Relaxed structures from a DFT study of the (41-54) twin boundary in WC-type TaN

They can include metastable forms and reference structures, such as a clean host or a free molecule. Learned potentials proposed many of the starting structures, and made any amorphous part.

One form of the boundary (110 N and 110 Ta atoms), relaxed in r2SCAN:
220
Lattice="8.2328 0 0 1.9484 11.8992 0 0 0 25.5851" pbc="T T T"
N 4.243 6.334 0.213
N 8.352 6.334 0.212
Ta 5.257 8.326 0.215
Ta 9.362 8.326 0.202
N 3.197 9.05 0.65
N 7.315 9.058 0.658
Ta 4.211 11.019 0.686
Ta 8.325 11.022 0.69
Ta 1.203 1.805 1.131
Ta 5.329 1.813 1.142
N 2.149 11.742 1.135
N 6.265 11.746 1.148
Ta 4.283 4.532 1.547
Ta 8.393 4.528 1.52
N 3.269 2.536 1.57
N 7.392 2.533 1.562
N 2.222 5.26 1.949
Ta 3.238 7.249 1.946
N 6.336 5.257 1.966
Ta 7.35 7.254 1.967
N 5.317 7.971 2.402
N 9.405 7.991 2.384
Ta 2.198 9.95 2.438
Ta 6.315 9.966 2.479
Ta 3.3 0.76 2.934
Ta 7.439 0.751 2.949
N 4.24 10.689 2.923
N 8.371 10.687 2.922
Ta 2.247 3.47 3.278
Ta 6.381 3.488 3.285
N 1.237 1.457 3.389
N 5.366 1.508 3.364
N 4.314 4.22 3.742
N 8.451 4.186 3.695
Ta 1.192 6.219 3.662
Ta 5.341 6.182 3.756
N 3.282 6.906 4.081
N 7.424 6.884 4.064
Ta 4.308 8.852 4.146
Ta 8.372 8.908 4.221
N 2.324 9.566 4.497
N 6.388 9.656 4.679
Ta 7.333 11.618 4.714
Ta 3.242 11.527 4.81
N 3.411 0.505 5.058
N 7.545 0.472 5.148
Ta 8.462 2.413 5.12
Ta 4.364 2.455 5.135
N 2.329 3.211 5.338
N 6.516 3.222 5.325
Ta 3.221 5.148 5.416
Ta 7.488 5.149 5.416
N 1.181 6.052 5.804
Ta 2.31 7.861 5.809
N 8.808 8.717 6.286
N 3.692 10.982 6.838
Ta 4.598 9.129 7.007
Ta 7.286 9.846 7.016
Ta 3.382 0.307 7.091
Ta 5.228 6.187 7.138
Ta 6.918 0.464 7.196
N 6.303 7.939 7.185
Ta 2.012 3.016 7.321
Ta 6.063 3.233 7.3
N 7.151 5.194 7.444
N 3.205 5.162 7.459
Ta 8.248 7.093 7.532
N 8.231 2.292 7.626
N 4.094 2.431 7.637
Ta 1.893 9.677 8.146
N 7.089 11.637 8.188
Ta 2.942 6.893 8.665
N 8.213 8.949 8.725
N 3.824 8.901 8.851
Ta 8.162 4.211 8.975
Ta 4.007 4.187 9.081
N 9.185 6.161 9.108
N 4.913 6.159 9.234
Ta 0.87 1.368 9.42
Ta 5.019 1.433 9.431
N 1.935 3.404 9.489
N 6.069 3.471 9.514
Ta 7.978 10.666 9.92
N 2.958 0.695 9.957
N 7.055 0.75 9.981
Ta 3.91 10.644 10.008
Ta 4.977 7.967 10.411
Ta 9.007 7.954 10.393
N 1.84 9.947 10.399
N 5.971 9.942 10.499
Ta 1.871 5.236 10.819
Ta 6.001 5.264 10.83
N 2.875 7.236 10.852
N 6.98 7.245 10.928
Ta 2.909 2.49 11.233
Ta 7.033 2.521 11.229
N 8.046 4.503 11.22
N 3.934 4.498 11.278
N 0.845 1.781 11.664
N 4.973 1.795 11.684
Ta 5.91 11.717 11.717
Ta 10.014 11.725 11.691
Ta 2.831 9.016 12.151
Ta 6.953 9.026 12.172
N 3.843 10.992 12.16
N 7.967 11.001 12.151
Ta 3.887 6.299 12.575
Ta 8 6.305 12.576
N 4.892 8.293 12.585
N 9.01 8.299 12.584
Ta 0.819 3.573 12.995
Ta 4.924 3.573 13.008
N 1.829 5.566 13.004
N 5.938 5.565 13.006
N 6.984 2.849 13.443
Ta 1.856 0.877 13.483
Ta 5.97 0.88 13.479
N 2.866 2.841 13.45
N 3.917 0.154 13.941
N 8.032 0.158 13.928
Ta 4.852 10.086 13.934
Ta 8.978 10.094 13.923
Ta 1.788 7.372 14.312
Ta 5.898 7.367 14.339
N 2.789 9.366 14.355
N 6.912 9.363 14.363
Ta 6.943 4.65 14.739
N 7.96 6.639 14.742
Ta 2.831 4.645 14.759
N 3.845 6.642 14.758
Ta 7.983 1.949 15.231
N 0.776 3.908 15.177
N 4.864 3.928 15.194
Ta 3.866 1.933 15.272
N 1.81 1.212 15.715
N 5.941 1.21 15.716
Ta 2.742 11.148 15.741
Ta 6.881 11.14 15.726
Ta 3.8 8.412 16.078
Ta 7.934 8.43 16.071
N 4.816 10.391 16.157
N 8.944 10.442 16.182
Ta 4.84 5.718 16.549
Ta 8.989 5.681 16.455
N 1.73 7.714 16.488
N 5.867 7.679 16.535
Ta 5.873 3.047 16.939
N 2.757 5.015 16.857
N 6.899 4.993 16.873
Ta 1.809 2.991 17.014
N 7.857 2.333 17.289
Ta 2.848 0.282 17.507
N 3.793 2.243 17.472
Ta 6.939 0.372 17.603
Ta 5.818 9.444 17.927
Ta 1.719 9.487 17.912
N 2.636 11.428 17.941
N 6.771 11.394 17.851
N 3.666 8.677 18.118
N 7.852 8.689 18.131
Ta 2.693 6.75 18.209
Ta 6.96 6.751 18.209
Ta 7.871 4.038 18.602
N 9 5.847 18.597
N 1.374 3.182 19.079
N 6.489 0.917 19.63
Ta 2.896 2.053 19.809
Ta 5.584 2.77 19.8
Ta 4.953 5.712 19.93
Ta 6.799 11.593 19.883
N 3.878 3.96 19.978
Ta 3.263 11.435 19.988
Ta 4.119 8.667 20.093
Ta 8.169 8.883 20.114
N 3.03 6.705 20.236
Ta 1.934 4.806 20.325
N 6.977 6.737 20.252
N 6.087 9.469 20.429
N 1.951 9.607 20.419
Ta 8.289 2.222 20.939
N 3.092 0.262 20.98
N 1.968 2.95 21.517
Ta 7.239 5.006 21.458
N 6.358 2.998 21.644
Ta 2.019 7.688 21.768
N 0.996 5.738 21.901
Ta 6.174 7.712 21.874
N 5.268 5.74 22.026
Ta 5.163 10.466 22.224
Ta 9.311 10.532 22.213
N 4.112 8.428 22.307
N 8.247 8.495 22.281
Ta 2.203 1.233 22.713
N 7.223 11.204 22.749
Ta 6.271 1.255 22.8
N 3.126 11.149 22.773
N 8.342 1.952 23.191
Ta 1.174 3.945 23.185
Ta 5.204 3.933 23.204
N 4.21 1.957 23.292
N 7.306 4.663 23.644
Ta 4.18 6.635 23.623
Ta 8.31 6.663 23.612
N 3.201 4.654 23.72
N 2.135 7.396 24.013
Ta 3.148 9.378 24.021
Ta 7.272 9.409 24.026
N 6.247 7.401 24.07
Ta 0.167 0.174 24.484
Ta 4.271 0.182 24.509
N 5.208 10.104 24.476
N 9.336 10.119 24.457
N 2.214 0.898 24.943
Ta 7.351 2.883 24.944
N 6.338 0.907 24.952
Ta 3.228 2.873 24.965
N 1.171 3.601 25.376
N 5.289 3.606 25.378
Ta 2.181 5.594 25.368
Ta 6.295 5.6 25.367

One form of the boundary (108 N and 108 Ta atoms), relaxed in r2SCAN:
216
Lattice="8.2328 0 0 1.9484 11.8992 0 0 0 25.1934" pbc="T T T"
N 4.273 6.36 0.172
N 8.376 6.354 0.187
Ta 5.28 8.35 0.172
Ta 9.387 8.347 0.168
N 3.221 9.07 0.605
N 7.335 9.079 0.617
Ta 4.236 11.04 0.639
Ta 8.343 11.044 0.639
Ta 1.229 1.826 1.099
Ta 5.352 1.828 1.108
N 2.172 11.772 1.086
N 6.286 11.766 1.101
N 7.414 2.548 1.534
N 3.292 2.556 1.542
Ta 8.42 4.545 1.488
Ta 4.302 4.55 1.526
N 2.249 5.277 1.919
N 6.356 5.277 1.933
Ta 3.267 7.269 1.915
Ta 7.366 7.273 1.928
N 9.432 8.012 2.336
N 5.339 7.99 2.368
Ta 2.22 9.977 2.374
Ta 6.344 9.991 2.437
Ta 3.324 0.782 2.902
Ta 7.471 0.782 2.919
N 4.267 10.72 2.866
N 8.397 10.719 2.87
Ta 6.399 3.5 3.24
N 5.384 1.524 3.327
Ta 2.27 3.483 3.272
N 1.278 1.482 3.356
Ta 1.226 6.227 3.62
N 4.311 4.23 3.748
N 8.49 4.212 3.655
Ta 5.343 6.193 3.735
N 7.465 6.913 4.014
N 3.306 6.903 4.052
Ta 4.334 8.905 4.115
Ta 8.41 8.924 4.141
N 2.342 9.591 4.41
N 6.46 9.695 4.628
Ta 3.234 11.535 4.702
Ta 7.358 11.661 4.661
N 3.432 0.501 5.062
N 7.603 0.492 5.103
Ta 4.31 2.457 5.134
N 6.519 3.233 5.234
Ta 8.598 2.424 5.265
Ta 7.476 5.164 5.301
N 2.342 3.215 5.369
Ta 3.163 5.127 5.474
Ta 2.347 7.884 5.722
N 1.226 6.026 5.785
N 8.809 8.704 6.189
Ta 4.634 9.168 6.906
Ta 7.279 9.885 6.881
Ta 5.299 6.283 6.964
Ta 3.156 0.198 7.149
N 6.281 8.013 7.085
Ta 7.096 0.396 7.217
Ta 6.12 3.133 7.161
N 7.134 5.14 7.297
N 4.17 2.329 7.45
Ta 8.207 7.089 7.382
N 8.157 2.379 7.455
N 2.919 11.548 7.929
Ta 1.8 9.551 7.982
N 7.076 11.62 8.004
Ta 2.879 6.863 8.463
N 8.147 8.908 8.587
N 3.762 8.832 8.655
Ta 3.877 4.109 8.753
Ta 8.186 4.153 8.798
N 9.17 6.122 8.925
N 4.826 6.108 8.977
Ta 0.915 1.432 9.147
Ta 5.01 1.419 9.197
N 1.905 3.426 9.311
N 6.039 3.474 9.305
N 2.944 0.697 9.627
N 7.078 0.719 9.682
Ta 3.896 10.646 9.683
Ta 7.952 10.634 9.725
Ta 4.941 7.943 10.184
Ta 8.985 7.907 10.204
N 1.819 9.936 10.185
N 5.926 9.916 10.274
Ta 1.861 5.196 10.611
Ta 5.945 5.238 10.574
N 2.854 7.212 10.645
N 6.94 7.214 10.707
Ta 2.891 2.485 10.998
Ta 7.021 2.498 10.991
N 3.911 4.465 11.016
N 8.009 4.486 10.98
N 0.839 1.761 11.423
N 4.96 1.771 11.446
Ta 5.881 11.692 11.477
Ta 10.007 11.707 11.45
Ta 2.817 9.007 11.921
N 3.826 10.984 11.914
N 7.943 10.981 11.925
Ta 6.919 9 11.953
Ta 3.866 6.282 12.351
Ta 7.962 6.281 12.354
N 4.863 8.273 12.361
N 8.982 8.278 12.367
Ta 4.901 3.55 12.769
Ta 0.794 3.553 12.765
N 1.806 5.545 12.784
N 5.908 5.539 12.769
Ta 1.839 0.855 13.235
Ta 5.946 0.859 13.236
N 2.846 2.821 13.214
N 6.961 2.829 13.202
N 3.895 0.133 13.697
N 8.01 0.128 13.683
Ta 4.829 10.071 13.705
Ta 8.952 10.074 13.696
Ta 5.879 7.349 14.123
Ta 1.761 7.354 14.085
N 6.889 9.344 14.139
N 2.767 9.352 14.131
Ta 2.815 4.626 14.525
Ta 6.914 4.631 14.512
N 3.826 6.623 14.53
N 7.932 6.622 14.516
N 0.75 3.887 14.933
Ta 3.837 1.908 15.033
Ta 7.961 1.923 14.97
N 4.842 3.909 14.965
N 1.784 1.18 15.467
N 5.914 1.179 15.462
Ta 2.71 11.117 15.516
Ta 6.858 11.118 15.499
Ta 3.782 8.399 15.837
Ta 7.911 8.416 15.868
N 4.797 10.375 15.924
N 8.903 10.417 15.953
Ta 8.955 5.672 16.217
Ta 4.838 5.706 16.332
N 1.691 7.687 16.252
N 5.871 7.669 16.345
N 2.716 4.987 16.611
N 6.876 4.996 16.648
Ta 1.771 2.976 16.738
Ta 5.847 2.994 16.712
N 7.839 2.308 17.007
N 3.721 2.204 17.225
Ta 2.823 0.238 17.258
Ta 6.948 0.364 17.299
Ta 5.871 9.442 17.731
N 2.579 11.408 17.7
N 6.749 11.398 17.659
N 3.662 8.667 17.831
Ta 2.705 6.735 17.897
Ta 1.584 9.475 17.862
N 7.839 8.684 17.966
Ta 7.018 6.772 18.071
Ta 7.835 4.015 18.319
N 8.955 5.874 18.382
N 1.372 3.195 18.786
Ta 2.903 2.015 19.477
Ta 5.547 2.731 19.502
Ta 4.882 5.617 19.561
N 3.9 3.886 19.682
Ta 7.026 11.701 19.746
Ta 4.061 8.766 19.757
Ta 3.086 11.503 19.814
N 3.047 6.759 19.894
Ta 1.975 4.81 19.979
N 6.012 9.57 20.047
N 2.024 9.521 20.051
N 7.262 0.352 20.526
N 3.105 0.28 20.601
Ta 8.381 2.348 20.578
Ta 7.302 5.036 21.06
N 2.035 2.991 21.184
N 6.419 3.067 21.251
Ta 6.304 7.79 21.35
Ta 1.995 7.746 21.395
N 1.011 5.777 21.522
N 5.355 5.792 21.574
Ta 9.266 10.467 21.743
Ta 5.171 10.48 21.793
N 4.142 8.425 21.902
N 8.277 8.474 21.908
N 7.237 11.202 22.224
Ta 2.229 1.265 22.322
Ta 6.285 1.253 22.28
N 3.103 11.18 22.278
N 8.363 1.963 22.781
Ta 1.197 3.992 22.8
Ta 5.241 3.956 22.78
N 4.256 1.984 22.87
N 7.327 4.687 23.242
Ta 4.236 6.661 23.171
Ta 8.32 6.703 23.207
N 3.241 4.685 23.304
N 2.172 7.413 23.577
N 6.27 7.434 23.613
Ta 3.16 9.401 23.587
Ta 7.29 9.414 23.595
Ta 0.174 0.192 24.047
N 5.221 10.128 24.043
N 9.342 10.139 24.02
Ta 4.3 0.207 24.074
N 2.239 0.918 24.521
N 6.355 0.915 24.51
Ta 3.262 2.899 24.549
Ta 7.365 2.892 24.517
Ta 6.315 5.617 24.948
N 1.199 3.621 24.964
N 5.318 3.627 24.958
Ta 2.219 5.619 24.951

One form of the boundary (106 N and 106 Ta atoms), relaxed in r2SCAN:
212
Lattice="8.2328 0 0 1.9484 11.8992 0 0 0 24.8584" pbc="T T T"
N 4.363 6.402 0.175
N 8.478 6.398 0.183
Ta 5.378 8.387 0.173
Ta 9.495 8.409 0.166
N 3.323 9.123 0.605
N 7.431 9.136 0.616
Ta 4.329 11.09 0.625
Ta 8.442 11.093 0.629
Ta 1.31 1.878 1.091
Ta 5.433 1.883 1.105
N 2.267 11.815 1.076
N 6.377 11.811 1.085
N 3.369 2.605 1.544
N 7.492 2.603 1.537
Ta 4.388 4.595 1.531
Ta 8.502 4.59 1.502
N 2.337 5.328 1.924
N 6.447 5.316 1.938
Ta 3.366 7.325 1.923
Ta 7.472 7.32 1.91
N 9.546 8.065 2.335
N 5.425 8.057 2.376
Ta 2.348 10.019 2.392
Ta 6.439 10.041 2.423
Ta 3.401 0.831 2.888
Ta 7.539 0.837 2.888
N 4.375 10.775 2.856
N 8.503 10.758 2.858
N 1.335 1.53 3.344
N 5.475 1.568 3.315
Ta 2.344 3.536 3.278
Ta 6.461 3.555 3.293
Ta 1.317 6.271 3.625
N 8.53 4.247 3.706
N 4.399 4.292 3.726
Ta 5.447 6.277 3.7
N 7.578 6.991 3.959
N 3.415 6.965 4.063
Ta 8.535 8.945 4.1
Ta 4.526 8.917 4.214
N 2.541 9.659 4.502
N 6.556 9.739 4.583
Ta 3.292 11.612 4.644
Ta 7.429 11.714 4.627
N 3.509 0.518 5.035
N 7.628 0.548 5.051
Ta 4.45 2.494 5.12
Ta 8.524 2.494 5.188
N 2.391 3.245 5.327
Ta 7.456 5.269 5.319
N 6.467 3.422 5.446
Ta 3.314 5.199 5.47
N 1.269 6.065 5.745
Ta 2.417 7.893 5.735
N 8.824 8.748 6.142
Ta 7.143 9.723 6.672
Ta 5.425 7.124 6.828
Ta 2.89 0.267 7.084
Ta 6.993 0.394 7.11
N 8.393 2.401 7.336
Ta 2.398 2.947 7.328
Ta 5.309 4.209 7.32
N 6.991 5.477 7.311
Ta 8.34 7.072 7.323
N 3.341 4.767 7.545
N 6.929 11.6 7.707
Ta 1.734 9.603 7.827
N 2.875 11.463 7.772
Ta 2.916 6.689 8.301
N 3.805 8.677 8.335
N 8.018 8.86 8.44
Ta 8.044 4.069 8.624
N 5.015 6.319 8.692
N 9.18 5.998 8.839
Ta 4.872 1.433 8.926
Ta 0.795 1.326 9.073
N 6.02 3.427 9.1
N 1.665 3.304 9.26
N 6.951 0.676 9.439
N 2.856 0.606 9.504
Ta 3.837 10.534 9.498
Ta 7.845 10.606 9.503
Ta 8.934 7.842 10.035
Ta 4.868 7.915 10
N 1.769 9.855 9.996
N 5.848 9.872 10.097
Ta 5.805 5.201 10.383
Ta 1.795 5.102 10.482
N 2.805 7.153 10.464
N 6.891 7.176 10.56
Ta 2.816 2.454 10.814
Ta 6.897 2.459 10.799
N 7.896 4.438 10.824
N 3.82 4.464 10.947
N 4.848 1.739 11.236
N 0.73 1.693 11.289
Ta 9.905 11.639 11.28
Ta 5.789 11.653 11.291
N 3.74 10.923 11.743
N 7.855 10.937 11.727
Ta 2.737 8.952 11.758
Ta 6.844 8.952 11.78
Ta 3.782 6.237 12.197
Ta 7.867 6.226 12.187
N 4.789 8.234 12.218
N 8.905 8.221 12.198
Ta 0.686 3.491 12.596
Ta 4.803 3.513 12.602
N 1.703 5.502 12.612
N 5.819 5.497 12.604
N 2.751 2.763 13.045
N 6.858 2.776 13.035
Ta 1.74 0.806 13.058
Ta 5.852 0.81 13.054
N 3.804 0.089 13.514
N 7.915 0.084 13.505
Ta 4.748 10.016 13.534
Ta 8.871 10.021 13.52
Ta 1.679 7.309 13.932
Ta 5.793 7.304 13.96
N 2.689 9.296 13.966
N 6.812 9.294 13.973
Ta 2.709 4.579 14.339
Ta 6.815 4.574 14.352
N 3.734 6.583 14.367
N 7.844 6.571 14.353
Ta 7.833 1.88 14.821
N 0.636 3.835 14.764
N 4.756 3.843 14.805
Ta 3.742 1.858 14.852
N 1.679 1.141 15.287
N 5.806 1.124 15.286
Ta 2.642 11.062 15.317
Ta 6.78 11.068 15.317
Ta 3.72 8.344 15.723
Ta 7.837 8.363 15.707
N 4.707 10.331 15.744
N 8.847 10.369 15.773
Ta 4.734 5.622 16.129
Ta 8.865 5.628 16.055
N 1.651 7.652 16.135
N 5.782 7.607 16.155
N 2.603 4.908 16.388
Ta 1.646 2.954 16.53
N 6.766 4.934 16.492
Ta 5.655 2.982 16.643
N 7.64 2.24 16.931
N 3.625 2.16 17.013
Ta 2.752 0.185 17.056
Ta 6.889 0.287 17.074
Ta 5.731 9.405 17.549
N 2.553 11.351 17.48
N 6.673 11.382 17.465
Ta 1.657 9.405 17.617
Ta 2.725 6.63 17.748
N 7.79 8.654 17.757
Ta 6.867 6.7 17.899
N 3.714 8.477 17.875
Ta 7.764 4.006 18.164
N 8.912 5.835 18.174
N 1.358 3.151 18.571
Ta 3.038 2.176 19.101
Ta 4.756 4.776 19.257
Ta 3.188 11.505 19.539
Ta 7.291 11.632 19.514
N 3.191 6.422 19.74
Ta 4.872 7.69 19.749
Ta 1.841 4.827 19.752
Ta 7.784 8.953 19.757
N 1.788 9.498 19.766
N 6.84 7.132 19.974
N 3.252 0.299 20.136
N 7.307 0.436 20.201
Ta 8.447 2.297 20.256
Ta 7.265 5.211 20.73
N 6.377 3.222 20.765
N 2.163 3.039 20.87
N 5.166 5.58 21.121
Ta 2.137 7.83 21.053
N 1.001 5.902 21.268
Ta 5.31 10.466 21.355
N 4.162 8.473 21.529
Ta 9.386 10.573 21.502
N 8.516 8.595 21.689
Ta 2.337 1.294 21.932
Ta 6.344 1.365 21.927
N 3.23 11.223 21.868
N 7.325 11.293 21.933
N 8.413 2.044 22.425
Ta 5.313 3.985 22.429
N 4.333 2.027 22.527
Ta 1.248 4.057 22.465
Ta 4.376 6.698 22.812
N 7.377 4.747 22.893
Ta 8.386 6.797 22.911
N 3.29 4.723 22.989
Ta 3.284 9.44 23.229
Ta 7.365 9.445 23.243
N 2.286 7.461 23.253
N 6.361 7.435 23.376
Ta 4.392 0.246 23.72
Ta 0.276 0.26 23.71
N 5.333 10.16 23.665
N 9.452 10.206 23.718
N 2.326 0.962 24.157
N 6.442 0.976 24.172
Ta 3.337 2.948 24.209
Ta 7.445 2.947 24.187
N 1.276 3.679 24.627
N 5.392 3.665 24.647
Ta 2.315 5.673 24.617
Ta 6.399 5.662 24.626

One form of the boundary (52 N and 52 Ta atoms), relaxed in r2SCAN:
104
Lattice="4.1164 0 0 1.9484 11.8992 0 0 0 24.105" pbc="T T T"
N 3.75 7.918 0.088
Ta 4.759 9.891 0.076
Ta 1.752 0.697 0.441
N 2.699 10.611 0.503
N 3.813 1.415 0.866
Ta 0.704 3.408 0.858
N 2.765 4.134 1.292
Ta 3.788 6.111 1.357
N 1.734 6.861 1.84
Ta 2.77 8.821 1.879
N 4.824 9.565 2.311
Ta 5.815 11.526 2.254
Ta 2.789 2.361 2.581
N 1.791 0.351 2.665
N 0.719 3.061 3.044
Ta 1.741 5.056 3.079
N 3.864 5.741 3.43
Ta 4.87 7.724 3.672
N 2.959 8.549 4.032
Ta 3.797 10.501 4.064
Ta 0.74 1.257 4.393
N 5.942 11.216 4.395
N 2.874 2.023 4.582
Ta 3.745 4.036 4.827
N 1.654 4.637 5.08
Ta 1.375 6.311 6.131
Ta 3.315 8.246 6.13
Ta 2.545 1.573 6.491
Ta 5.436 10.811 6.511
N 3.462 3.468 6.733
N 0.495 0.915 6.808
N 3.485 10.081 7.145
N 4.364 7.197 7.69
Ta 3.381 5.233 7.763
Ta 4.512 2.618 8.219
N 1.335 4.616 8.271
Ta 3.373 11.746 8.504
N 2.44 1.859 8.658
Ta 4.385 9.029 8.877
N 5.407 11.018 8.925
Ta 1.305 6.411 9.411
N 2.339 8.372 9.487
N 3.361 5.645 9.914
Ta 2.363 3.666 9.958
Ta 3.421 0.925 10.341
N 4.426 2.919 10.396
N 1.358 0.21 10.747
Ta 2.288 10.116 10.705
N 4.342 9.412 11.136
Ta 3.33 7.439 11.169
N 1.275 6.699 11.627
Ta 4.376 4.722 11.684
Ta 1.306 2.008 12.128
N 2.315 3.981 12.14
Ta 4.313 11.202 12.494
N 3.365 1.288 12.556
Ta 5.361 8.491 12.911
N 2.252 10.484 12.918
N 3.3 7.765 13.344
Ta 2.277 5.788 13.41
Ta 3.295 3.078 13.932
N 4.331 5.039 13.893
Ta 0.25 0.373 14.306
N 1.241 2.334 14.364
Ta 3.276 9.538 14.633
N 4.274 11.548 14.717
Ta 4.324 6.843 15.131
N 5.345 8.838 15.096
N 2.2 6.158 15.482
Ta 1.195 4.176 15.725
Ta 2.268 1.399 16.116
N 3.106 3.35 16.085
N 0.123 0.683 16.448
Ta 5.325 10.643 16.446
N 3.191 9.876 16.635
Ta 2.32 7.863 16.879
N 4.411 7.263 17.133
Ta 2.75 3.653 18.183
Ta 4.69 5.588 18.183
Ta 3.52 10.327 18.544
Ta 0.629 1.088 18.564
N 2.603 8.431 18.786
N 5.57 10.984 18.861
N 2.58 1.819 19.198
N 1.701 4.702 19.742
Ta 2.684 6.666 19.815
N 4.73 7.284 20.323
Ta 1.553 9.281 20.271
Ta 2.692 0.153 20.557
N 3.625 10.04 20.71
Ta 1.68 2.87 20.929
N 0.658 0.881 20.978
N 3.726 3.527 21.539
Ta 4.759 5.488 21.464
N 2.703 6.254 21.967
Ta 3.702 8.234 22.01
N 1.639 8.98 22.449
Ta 2.644 10.974 22.394
Ta 3.776 1.783 22.757
N 4.707 11.689 22.8
N 1.723 2.488 23.188
Ta 2.735 4.46 23.221
N 4.79 5.2 23.68
Ta 1.689 7.177 23.737

One form of the boundary (54 N and 54 Ta atoms), relaxed in r2SCAN:
108
Lattice="4.1164 0 0 1.9484 11.8992 0 0 0 25.0877" pbc="T T T"
Ta 1.094 0.602 0.424
N 2.039 10.5 0.399
N 3.16 1.336 0.872
Ta 4.194 3.293 0.902
N 2.143 4.012 1.344
Ta 3.157 5.991 1.31
N 5.211 6.715 1.74
Ta 2.078 8.699 1.696
N 4.124 9.427 2.117
Ta 5.129 11.409 2.144
N 1.144 0.246 2.608
Ta 2.189 2.233 2.719
Ta 1.162 4.954 3.111
N 4.249 2.958 3.162
N 3.226 5.681 3.515
Ta 4.184 7.668 3.465
N 2.087 8.418 3.881
Ta 3.066 10.353 3.88
N 5.178 11.016 4.187
Ta 4.203 1.027 4.395
N 2.322 1.906 4.848
Ta 3.329 3.958 4.983
Ta 2.203 6.7 5.209
N 1.322 4.8 5.26
Ta 4.993 9.389 5.612
N 4.24 7.384 5.671
Ta 2.978 1.679 6.834
N 3.88 3.526 6.921
Ta 4.795 5.514 7.207
Ta 2.242 10.984 7.203
N 1.078 1.008 7.427
Ta 3.09 8.022 7.565
N 4.245 10.134 7.603
N 5.17 7.395 8.198
Ta 0.925 2.774 8.568
N 1.819 4.664 8.662
Ta 4.073 11.897 9.029
N 3.043 1.992 9.083
Ta 5.098 9.16 9.386
N 2.01 11.158 9.458
N 3.005 8.43 9.846
Ta 1.926 6.441 9.873
Ta 2.972 3.821 10.301
N 3.99 5.789 10.439
Ta 4.078 1.064 10.778
N 0.926 3.053 10.762
N 2.024 0.322 11.216
Ta 2.962 10.233 11.202
N 5.014 9.513 11.636
Ta 3.969 7.54 11.653
Ta 0.885 4.854 12.083
N 1.902 6.832 12.095
Ta 1.969 2.133 12.502
N 2.958 4.12 12.513
N 4.026 1.399 12.943
Ta 4.971 11.297 12.968
Ta 1.871 8.606 13.446
N 2.905 10.564 13.415
Ta 2.907 5.908 13.854
N 3.922 7.887 13.888
Ta 3.986 3.2 14.24
N 0.854 5.184 14.284
Ta 0.936 0.49 14.688
N 1.941 2.472 14.661
N 4.921 11.653 15.152
Ta 3.876 9.666 15.263
Ta 4.903 6.945 15.655
N 1.816 8.941 15.706
Ta 1.881 4.231 16.009
N 2.839 6.219 16.059
Ta 2.998 1.546 16.424
N 3.978 3.481 16.425
N 0.887 0.883 16.731
Ta 1.862 10.872 16.939
N 3.743 9.993 17.392
Ta 2.736 7.942 17.526
Ta 3.862 5.199 17.753
N 4.743 7.099 17.804
Ta 1.072 2.51 18.156
N 1.825 4.515 18.214
Ta 3.087 10.22 19.378
N 2.184 8.373 19.465
Ta 3.823 0.915 19.747
Ta 1.27 6.385 19.751
N 4.986 10.891 19.971
N 1.82 1.766 20.147
Ta 2.975 3.877 20.109
N 0.895 4.504 20.742
Ta 5.14 9.125 21.111
N 4.246 7.235 21.206
Ta 1.992 0.003 21.573
N 3.022 9.907 21.627
Ta 0.967 2.739 21.93
N 4.055 0.741 22.002
N 3.06 3.469 22.39
Ta 4.139 5.458 22.416
Ta 3.093 8.078 22.845
N 2.075 6.11 22.983
N 5.138 8.846 23.306
Ta 1.987 10.835 23.322
Ta 3.103 1.666 23.746
N 4.041 11.578 23.76
N 1.051 2.386 24.18
Ta 2.096 4.359 24.197
N 4.163 5.067 24.639
Ta 5.18 7.045 24.627
Ta 4.095 9.766 25.046
N 3.107 7.78 25.057
